Relaxed crystal structures

BiO2 (Pna21), relaxed in r2SCAN:
{"group": "Pna2_1", "cell": {"a": 5.773, "b": 5.1, "c": 12.075}, "sites": [["Bi", "4a", 0.9814, 0.0263, 0.008], ["Bi", "4a", 0.3835, -0.0019, 0.2554], ["O", "4a", 0.316, 0.1654, 0.1004], ["O", "4a", 0.1527, 0.7169, 0.1847], ["O", "4a", 0.0959, 0.2087, 0.3223], ["O", "4a", 0.343, 0.8259, 0.4127]]}

BiO2 (P21/c), relaxed in r2SCAN:
{"group": "P2_1/c", "cell": {"a": 7.955, "b": 5.659, "c": 7.958, "beta": 97.07}, "sites": [["Bi", "4e", 0.3477, 0.7764, 0.1334], ["Bi", "4e", 0.1602, 0.2694, 0.3079], ["O", "4e", 0.1694, 0.1193, 0.0604], ["O", "4e", 0.077, 0.5994, 0.1922], ["O", "4e", 0.3905, 0.462, 0.3072], ["O", "4e", 0.3085, 0.9752, 0.3694]]}

Bi6TiO14 (R32), relaxed in r2SCAN:
{"group": "R32", "cell": {"a": 7.655, "c": 18.527}, "sites": [["Bi", "9d", 0.5399, 0, 0], ["Bi", "9e", 0.4997, 0, 0.5], ["Ti", "3a", 0, 0, 0], ["O", "6c", 0, 0, 0.3557], ["O", "18f", 0.072, 0.5345, 0.8666], ["O", "18f", 0.088, 0.5688, 0.6088]]}

BiO2 (Pbcn), relaxed in r2SCAN:
{"group": "Pbcn", "cell": {"a": 5.126, "b": 5.711, "c": 23.913}, "sites": [["Bi", "4a", 0, 0, 0], ["Bi", "4c", 0, 0.2027, 0.25], ["Bi", "8d", 0.0238, 0.4144, 0.624], ["O", "8d", 0.1567, 0.0701, 0.579], ["O", "8d", 0.1842, 0.2665, 0.1732], ["O", "8d", 0.1914, 0.2948, 0.4659], ["O", "8d", 0.245, 0.4635, 0.2868]]}

Bi2O3 (I213), relaxed in r2SCAN:
{"group": "I2_13", "cell": {"a": 11.315}, "sites": [["Bi", "8a", 0.2908, 0.2908, 0.2908], ["Bi", "12b", 0.9472, 0, 0.25], ["Bi", "12b", 0.4503, 0, 0.25], ["O", "24c", 0.4146, 0.1357, 0.4137], ["O", "24c", 0.6524, 0.8567, 0.6766]]}

BiO2 (P21), relaxed in r2SCAN:
{"group": "P2_1", "cell": {"a": 7.996, "b": 5.655, "c": 8.106, "beta": 104.93}, "sites": [["Bi", "2a", 0.3409, 0.8175, 0.0671], ["Bi", "2a", 0.384, 0.74, 0.5887], ["Bi", "2a", 0.1641, 0.2788, 0.2897], ["Bi", "2a", 0.1708, 0.2765, 0.7909], ["O", "2a", 0.2325, 0.1917, 0.0573], ["O", "2a", 0.13, 0.3433, 0.5326], ["O", "2a", 0.0678, 0.6188, 0.2221], ["O", "2a", 0.0704, 0.6123, 0.819], ["O", "2a", 0.3948, 0.4777, 0.3504], ["O", "2a", 0.4054, 0.4849, 0.8553], ["O", "2a", 0.3473, 1.0027, 0.3618], ["O", "2a", 0.3281, 0.9812, 0.8085]]}
